Relaxed structures: In0.4375Al0.5625As0.875Sb0.125/In0.4375Al0.5625As on InP(001)

Each layer is strained to the substrate's lattice, and an alloy is one quasirandom cell.

A superlattice of the two layers (Al27As44In21Sb4), relaxed in r2SCAN:
96
Lattice="8.3226 0 0 0 8.3226 0 0 0 35.1491" pbc="T T T"
In 0.057 8.277 0.703
In 4.121 8.314 0.705
Al 4.177 4.172 0.764
In 8.298 4.201 0.795
As 2.204 4.244 2.219
As 6.107 4.158 2.3
As 2.099 8.245 2.331
Sb 6.243 0.015 2.428
Al 2.225 6.215 3.697
In 2.116 2.116 3.786
Al 6.205 2.225 3.839
Al 6.1 6.11 3.777
Sb 0.011 6.124 5.134
As 8.224 2.21 5.224
As 4.262 2.094 5.332
As 4.157 6.226 5.269
In 8.252 0.061 6.72
Al 4.193 4.165 6.675
Al 4.211 8.316 6.671
Al 8.283 4.09 6.757
As 2.094 4.138 7.949
As 2.192 0.013 8.056
As 6.221 4.156 8.147
As 6.108 0 8.264
In 2.123 2.125 9.581
Al 6.204 2.114 9.59
In 2.115 6.19 9.55
Al 6.212 6.203 9.572
As 8.234 2.098 10.993
As 8.228 6.213 10.966
As 4.259 2.22 11.076
As 4.266 6.101 11.064
In 4.152 0.003 12.445
In 0.019 8.301 12.525
Al 4.204 4.155 12.575
In 8.269 4.172 12.615
As 2.208 4.231 13.998
As 2.127 8.24 14.068
Sb 6.203 0.029 14.249
As 6.099 4.125 14.152
Al 2.249 6.22 15.456
In 2.135 2.093 15.557
Al 6.079 6.112 15.58
Al 6.18 2.205 15.708
Sb 0.027 6.191 16.858
As 8.254 2.127 16.996
As 4.141 6.227 17.081
As 4.218 2.094 17.197
In 8.284 0.035 18.547
Al 4.158 4.186 18.521
Al 4.182 8.298 18.52
In 8.317 4.125 18.644
As 2.217 4.24 19.998
As 6.097 4.168 20.044
As 2.179 8.246 19.96
As 6.126 0.002 20.058
Al 6.174 2.098 21.41
Al 2.13 6.243 21.394
Al 6.192 6.234 21.401
In 2.155 2.079 21.465
As 8.322 6.15 22.681
As 8.205 2.179 22.795
As 4.162 6.251 22.826
As 4.295 2.078 22.977
Al 4.19 4.204 24.234
Al 8.287 4.2 24.203
Al 4.196 8.286 24.242
In 8.281 8.291 24.219
As 2.082 4.168 25.515
As 2.184 0.003 25.606
As 6.234 4.281 25.63
As 6.13 8.215 25.724
In 2.145 2.107 27.142
In 6.193 2.105 27.136
In 2.142 6.224 27.146
Al 6.2 6.229 27.142
As 8.22 6.257 28.498
As 0.005 2.069 28.616
As 4.287 6.229 28.701
As 4.172 2.091 28.815
Al 4.208 4.192 30.116
In 8.275 4.201 30.089
Al 4.199 8.29 30.115
In 8.286 8.283 30.142
As 2.174 4.289 31.466
As 2.196 8.206 31.538
As 6.149 4.16 31.63
As 6.124 0.002 31.663
In 2.121 2.121 32.926
Al 6.203 2.098 33.01
Al 2.138 6.207 32.97
Al 6.198 6.226 32.991
As 0.012 6.213 34.246
As 8.252 2.1 34.365
As 4.163 6.128 34.4
As 4.235 2.196 34.466
